Relaxed surfaces of Ag2GaBS4 (I-4)

Miller indices refer to the conventional cell with roughly a = 5.6 Å, c = 9.7 Å. A slab's termination, or an adsorbate's site, needn't be the most stable one. Unless it was free, the lattice is the bulk crystal's, which may come from another functional.

A (101) slab (6 Ag, 3 B, 3 Ga and 12 S atoms), relaxed in r2SCAN+rVV10 with the first 8 atoms held:
24
Lattice="5.5909 0 0 -2.7955 5.5045 0 0 0 27.9969" pbc="T T F"
Ag 2.795 2.665 12.016
S 1.041 0.922 12.416
Ag 0 4.707 13.22
S 4.025 2.892 14.187
Ga 0 1.245 14.424
S 1.754 4.836 15.114
B 2.795 3.288 15.628
S 1.566 1.835 15.981
S 0.748 3.557 7.416
Ag 2.59 4.967 7.762
Ag 2.61 2.286 8.682
S 1.301 0.224 9.412
Ga 0.1 4.014 9.506
S -1.027 2.159 10.288
B -0.003 0.597 10.819
S 1.556 4.669 11.173
Ag 0.086 5.324 16.926
S -1.804 3.659 17.226
Ag 0.048 2.113 18.015
S 4.18 0.21 19.073
Ga 2.748 3.815 19.277
B 2.514 0.326 19.822
S 1.662 1.948 20.038
S -1.052 4.353 20.559

A (110) slab (6 Ag, 3 B, 3 Ga and 12 S atoms), relaxed in r2SCAN+rVV10 with the first 8 atoms held:
24
Lattice="6.1736 0 0 -1.1104 6.073 0 0 0 24.7879" pbc="T T F"
S 0.354 2.452 11.153
Ag 0 0 11.525
Ga 2.532 3.036 11.525
S 2.715 5.284 11.896
S 3.291 1.92 13.368
B 3.087 0 13.501
Ag -0.555 3.036 13.501
S 0.125 5.527 13.634
S 2.867 5.576 6.9
S 0.112 2.285 7.906
Ag 2.37 3.393 7.858
Ga 5.696 0.104 8.043
S -0.274 4.973 9.421
Ag 2.146 5.979 9.366
B -0.546 3.045 9.538
S 3.779 2.472 9.698
S 2.92 5.435 15.059
Ga 0.004 0.047 15.484
Ag 2.759 2.973 15.717
S 0.267 2.313 15.832
B 5.269 3.174 16.997
Ag 2.881 0.297 17.112
S -0.491 4.992 17.365
S 3.902 2.47 17.898

A (103) slab (8 Ag, 4 B, 4 Ga and 16 S atoms), relaxed in r2SCAN+rVV10 with the first 13 atoms held:
32
Lattice="5.5909 0 0 -2.7955 9.6341 0 0 0 25.1405" pbc="T T F"
S 1.754 5.099 10.702
Ga 2.795 7.101 11.061
Ag 0 1.067 11.749
S 1.229 8.646 11.679
S 3.837 2.959 11.912
Ag 0 4.668 12.437
S -1.229 6.834 12.704
B 0 8.268 13.125
S 1.754 0.232 13.454
Ga 2.795 2.234 13.813
S 1.229 3.779 14.431
Ag 2.795 5.835 14.501
S 1.041 7.726 14.664
S 1.429 6.971 7.221
S 4.585 0.34 7.623
B 2.313 8.209 8.061
S 3.952 3.837 8.849
Ga -0.291 2.054 8.866
Ag -0.077 5.847 8.858
S -1.812 7.933 9.208
Ag 0.196 9.537 9.542
S 1.639 1.999 9.977
B 2.808 3.55 10.374
S 4.393 1.913 15.427
Ag -2.613 9.336 15.46
B 0.041 3.364 15.928
Ga -0.478 7.206 16.226
S -1.056 5.036 16.251
Ag 2.458 1.157 16.913
Ag 2.671 4.176 17.419
S 0.713 2.889 17.604
S -1.407 8.592 17.558

A (105) slab (24 Ag, 12 B, 12 Ga and 48 S atoms), relaxed in r2SCAN+rVV10 with the first 34 atoms held:
96
Lattice="11.1819 0 0 -2.7955 14.7598 0 0 0 25.177" pbc="T T F"
Ag 0 4.932 10.792
Ag 5.591 4.932 10.792
S 1.566 0.955 11.009
S 7.157 0.955 11.009
Ga 2.795 10.989 11.241
Ga 8.386 10.989 11.241
S 3.837 6.76 11.305
S 9.428 6.76 11.305
B 2.795 2.285 11.69
B 8.386 2.285 11.69
Ag 0 8.341 12.139
Ag 5.591 8.341 12.139
S 1.229 12.392 12.136
S 6.82 12.392 12.136
S 1.754 3.794 12.311
S 7.345 3.794 12.311
Ag 2.795 14.398 12.588
Ag 8.386 14.398 12.588
S -1.229 10.42 12.805
S 4.362 10.42 12.805
Ga 2.795 5.694 13.038
Ga 8.386 5.694 13.038
S 3.837 1.465 13.101
S 9.428 1.465 13.101
B 0 11.75 13.487
B 5.591 11.75 13.487
Ag 0 3.047 13.936
Ag 5.591 3.047 13.936
S 1.229 7.097 13.933
S 6.82 7.097 13.933
S -1.041 13.259 14.107
S 4.55 13.259 14.107
Ag 2.795 9.103 14.385
Ag 8.386 9.103 14.385
S -0.241 4.2 7.45
S 1.108 11.697 7.391
S 6.585 2.37 7.482
Ag 8.506 0.881 7.725
S 10.896 0.185 7.921
S 6.398 12.472 8.013
Ag 8.465 3.818 8.147
Ga -0.239 6.242 8.324
S 9.64 8.05 8.403
S 1.588 14.516 8.438
B 2.029 12.719 8.486
Ga 5.175 6.371 8.617
S 4.058 8.317 8.551
Ag 0.179 9.868 8.65
B 7.882 13.187 8.656
Ag 1.793 3.577 8.804
Ag 5.508 10.335 8.963
S 7.367 6.094 9.09
S 1.841 6.244 9.106
Ga 5.649 1.483 9.295
S 3.525 12.186 9.515
Ga 0.043 1.68 9.556
S -1.954 12.348 9.574
B 8.43 7.565 9.849
B 2.837 7.684 9.906
S 3.896 2.919 10.178
Ag 5.607 13.688 10.171
Ag 0.137 13.682 10.287
S 9.565 2.983 10.359
S 7.369 9.067 10.423
S 1.737 9.077 10.551
S 4.352 5.145 14.616
S 9.943 5.123 14.603
Ga 8.318 0.416 14.802
Ga 2.755 0.396 14.868
S 1.036 10.967 14.94
S 6.67 10.98 14.89
B 0.049 6.416 15.327
B 5.66 6.406 15.327
S 1.268 1.884 15.807
S 6.91 1.897 15.808
S -1.006 7.991 15.928
S 4.569 8.037 15.983
Ag 2.975 12.467 15.997
Ag 8.76 12.459 16.049
S 7.27 14.588 16.194
Ga 5.171 10.157 16.338
S 1.622 14.625 16.304
Ga -0.539 10.168 16.359
Ag 2.685 4.073 16.487
Ag 8.333 4.095 16.483
B 5.234 1.515 16.553
B 10.818 1.511 16.643
S 0.751 5.647 16.887
S 6.353 5.663 16.89
Ag 2.683 6.986 16.943
Ag 8.291 7.002 16.954
Ag 5.74 13.163 17.411
S 4.546 2.769 17.562
S 10.081 2.68 17.685
S -1.788 10.978 17.861
S 4.24 11.337 17.895

A (105) slab (24 Ag, 12 B, 12 Ga and 48 S atoms), relaxed in r2SCAN+rVV10 with the first 34 atoms held:
96
Lattice="11.1819 0 0 -2.7955 14.7598 0 0 0 25.177" pbc="T T F"
Ag 0 4.932 10.792
Ag 5.591 4.932 10.792
S 1.566 0.955 11.009
S 7.157 0.955 11.009
Ga 2.795 10.989 11.241
Ga 8.386 10.989 11.241
S 3.837 6.76 11.305
S 9.428 6.76 11.305
B 2.795 2.285 11.69
B 8.386 2.285 11.69
Ag 0 8.341 12.139
Ag 5.591 8.341 12.139
S 1.229 12.392 12.136
S 6.82 12.392 12.136
S 1.754 3.794 12.311
S 7.345 3.794 12.311
Ag 2.795 14.398 12.588
Ag 8.386 14.398 12.588
S -1.229 10.42 12.805
S 4.362 10.42 12.805
Ga 2.795 5.694 13.038
Ga 8.386 5.694 13.038
S 3.837 1.465 13.101
S 9.428 1.465 13.101
B 0 11.75 13.487
B 5.591 11.75 13.487
Ag 0 3.047 13.936
Ag 5.591 3.047 13.936
S 1.229 7.097 13.933
S 6.82 7.097 13.933
S -1.041 13.259 14.107
S 4.55 13.259 14.107
Ag 2.795 9.103 14.385
Ag 8.386 9.103 14.385
S 1.109 11.686 7.428
S 6.592 2.381 7.49
S -0.24 4.165 7.474
Ag 8.535 0.941 7.733
S 10.895 0.185 7.925
S 6.402 12.459 8.025
Ag 8.404 3.906 8.234
Ga -0.25 6.222 8.324
S 9.631 8.034 8.397
S 1.593 14.52 8.431
Ga 5.102 6.25 8.455
B 2.031 12.727 8.508
S 4.071 8.303 8.557
Ag 0.173 9.846 8.668
B 7.879 13.188 8.666
Ag 1.817 3.59 8.801
Ag 5.523 10.305 8.951
S 7.322 6.114 9.109
S 1.831 6.247 9.11
Ga 5.649 1.494 9.295
Ga 0.062 1.705 9.538
S 3.53 12.191 9.52
S -1.951 12.358 9.586
B 8.415 7.552 9.843
B 2.853 7.685 9.899
S 3.899 2.919 10.184
Ag 5.612 13.697 10.162
Ag 0.147 13.691 10.286
S 9.568 2.979 10.365
S 7.373 9.069 10.43
S 1.742 9.077 10.554
S 4.344 5.143 14.629
S 9.942 5.123 14.608
Ga 8.327 0.411 14.795
Ga 2.762 0.392 14.858
S 1.039 10.971 14.942
S 6.67 10.981 14.893
B 0.049 6.418 15.32
B 5.659 6.404 15.323
S 1.269 1.877 15.808
S 6.927 1.898 15.81
S -1 7.992 15.932
S 4.57 8.036 15.983
Ag 2.968 12.476 15.995
Ag 8.759 12.456 16.048
S 7.274 14.588 16.199
Ga 5.17 10.156 16.336
S 1.626 14.641 16.305
Ga -0.535 10.171 16.359
B 5.247 1.528 16.54
Ag 2.631 4.026 16.5
Ag 8.324 4.091 16.475
B 10.819 1.51 16.649
S 0.749 5.65 16.886
S 6.356 5.666 16.891
Ag 2.69 6.974 16.941
Ag 8.291 7.007 16.948
Ag 5.736 13.163 17.409
S 4.561 2.799 17.536
S 10.082 2.682 17.688
S -1.789 10.976 17.86
S 4.234 11.337 17.89

A (114) slab (24 Ag, 12 B, 12 Ga and 48 S atoms), relaxed in r2SCAN+rVV10 with the first 40 atoms held:
96
Lattice="10.0315 0 0 3.7994 14.5338 0 0 0 26.628" pbc="T T F"
Ga 2.241 0.961 11.267
Ag 10.715 4.595 11.267
S 3.106 5.23 11.295
Ga 9.157 8.228 11.267
Ag 7.599 11.861 11.267
S 10.022 12.496 11.295
S 4.162 2.189 11.432
S 11.077 9.455 11.432
S 8.004 1.426 11.995
S 4.888 8.693 11.995
Ag 5.699 0.293 12.283
B 4.141 3.926 12.283
Ag 2.583 7.56 12.283
B 11.057 11.193 12.283
S 5.966 4.564 12.377
S 12.881 11.831 12.377
S 1.548 0.26 13.328
Ga 7.599 3.258 13.3
Ag 6.041 6.892 13.3
S 8.464 7.527 13.328
Ga 4.483 10.525 13.3
Ag 12.956 14.159 13.3
S 9.519 4.486 13.465
S 6.403 11.753 13.465
S 3.33 3.724 14.029
S 10.246 10.99 14.029
Ag 1.025 2.59 14.316
B 9.498 6.224 14.316
Ag 7.94 9.857 14.316
B 6.382 13.491 14.316
S 11.323 6.861 14.411
S 8.207 14.128 14.411
Ag 4.483 1.922 15.333
Ga 2.925 5.556 15.333
Ag 11.398 9.189 15.333
Ga 9.84 12.823 15.333
S 6.906 2.557 15.361
S 3.79 9.824 15.361
S 4.845 6.783 15.498
S 11.761 14.05 15.498
S 6.396 14.4 6.763
S 10.19 5.326 7.087
S 7.058 12.429 7.187
S 3.924 4.247 7.631
S 10.877 11.445 7.715
Ag 4.27 14.385 7.827
S 2.22 7.443 8.328
B 7.394 13.85 8.341
S 5.285 0.106 8.402
B 10.776 6.464 8.392
Ag 1.982 3.119 8.516
Ga 8.629 4.719 8.53
Ag 8.896 10.497 8.652
Ag 4.928 2.506 9.018
S 7.739 2.732 9.012
S 4.812 10.017 8.992
Ga 3.774 5.897 9.127
Ag 12.365 10.04 9.14
Ga 10.591 13.113 9.131
S 5.724 7.089 9.222
S 12.567 14.365 9.44
S 9.655 6.383 9.887
Ag 6.553 4.852 9.962
S 6.386 13.659 9.984
Ag 4.17 12.168 10.097
B 8.77 1.574 10.249
B 5.595 8.848 10.18
S 10.598 2.257 10.301
S 7.503 9.456 10.316
S 8.881 5.929 16.066
S 5.583 13.355 16.074
Ag 6.5 4.996 16.157
B 7.99 1.292 16.427
B 4.847 8.502 16.38
Ag 3.23 12.179 16.38
S 9.738 2.178 16.483
S 6.689 9.112 16.458
Ga 1.515 0.981 16.632
S 2.024 4.65 17.234
Ga 8.145 7.597 17.429
S 9.068 12.007 17.382
Ag 6.471 11.404 17.578
S 3.318 1.748 17.693
S 10.142 8.987 17.732
Ag 1.868 7.123 17.771
Ag 5.37 0.038 17.891
B 10.435 10.784 17.898
B 3.323 3.614 18.081
S 4.04 8.345 18.092
S 7.388 1.39 18.186
Ag 7.395 3.885 18.578
Ga 4.219 10.681 18.598
S 11.938 11.538 18.559
Ag 5.341 6.273 18.742
S 7.769 6.32 19.209
S 4.47 4.049 19.307

A (111) slab (24 Ag, 12 B, 12 Ga and 48 S atoms), relaxed in r2SCAN+rVV10 with the first 38 atoms held:
96
Lattice="7.9068 0 0 0 20.5491 0 0 0 25.3471" pbc="T T F"
S 2.11 7.412 10.692
S 6.063 17.687 10.692
Ag 0 8.753 10.849
Ga 3.953 8.753 10.849
Ga 0 19.028 10.849
Ag 3.953 19.028 10.849
S 0.371 4.866 11.226
S 4.325 15.14 11.226
S 3.582 4.763 11.471
S 7.536 15.038 11.471
S 5.797 1.8 11.831
B 1.977 5.804 11.761
Ag 5.93 5.804 11.761
S 1.844 12.075 11.831
Ag 1.977 16.079 11.761
B 5.93 16.079 11.761
S 2.11 1.514 12.517
S 6.063 11.789 12.517
Ag 0 2.856 12.674
Ga 3.953 2.856 12.674
Ga 0 13.13 12.674
Ag 3.953 13.13 12.674
S 4.325 9.242 13.05
S 0.371 19.517 13.05
S 7.536 9.14 13.296
S 3.582 19.414 13.296
Ag 1.977 10.181 13.586
B 5.93 10.181 13.586
B 1.977 20.456 13.586
Ag 5.93 20.456 13.586
S 1.844 6.177 13.656
S 5.797 16.451 13.656
S 6.063 5.891 14.341
S 2.11 16.166 14.341
Ga 0 7.232 14.498
Ag 3.953 7.232 14.498
Ag 0 17.507 14.498
Ga 3.953 17.507 14.498
Ga 0.64 12.041 7.086
S 0.214 17.879 7.184
S 4.41 6.365 7.417
Ag 6.722 15.993 7.571
S 2.907 16.365 7.582
S 7.475 6.069 7.807
S 5.568 13.891 7.805
S 1.861 3.09 8.162
Ag 6.325 19.258 8.199
Ag 2.072 6.553 8.289
B 1.566 17.35 8.295
B 5.819 6.694 8.449
Ag 3.904 4.295 8.844
S 6.054 2.968 8.853
S 2.085 13.266 8.91
Ga 0.09 4.142 9.028
Ga 3.887 14.809 8.98
S 4.588 0.293 9.193
Ag 7.569 13.892 9.235
S 0.412 10.744 9.289
S 3.591 10.594 9.549
S 7.659 0.415 9.634
Ag 2.261 1.326 9.856
B 5.961 1.408 9.932
Ag 5.942 11.575 9.876
S 5.824 7.67 10.028
B 1.979 11.642 9.958
S 1.805 17.942 10.028
S 0.259 13.723 14.841
S 4.409 3.261 14.872
S 7.594 3.27 15.138
S 3.579 13.573 15.094
B 5.95 4.27 15.433
S 1.721 0.255 15.5
S 5.879 10.541 15.453
B 1.926 14.514 15.454
Ga 7.536 1.086 15.567
Ag 1.87 4.586 15.585
Ag 0.277 11.465 15.811
S 5.669 0.089 16.246
S 2.307 10.291 16.417
Ga 4.245 11.852 16.424
Ag 2.915 2.105 16.63
B 5.911 18.828 16.649
S 0.653 7.511 16.718
Ag 6.113 8.363 16.655
B 2.219 8.507 16.741
S 4.296 17.862 16.729
Ag 1.803 18.45 16.67
S 7.328 17.87 17.066
S 5.89 4.698 17.281
S 3.752 7.633 17.265
S 1.511 14.933 17.275
Ga 3.772 5.306 17.427
Ag 7.242 13.712 17.54
S 2.139 4.043 18.035
Ag 3.441 13.943 18.226
S 5.295 12.438 18.326
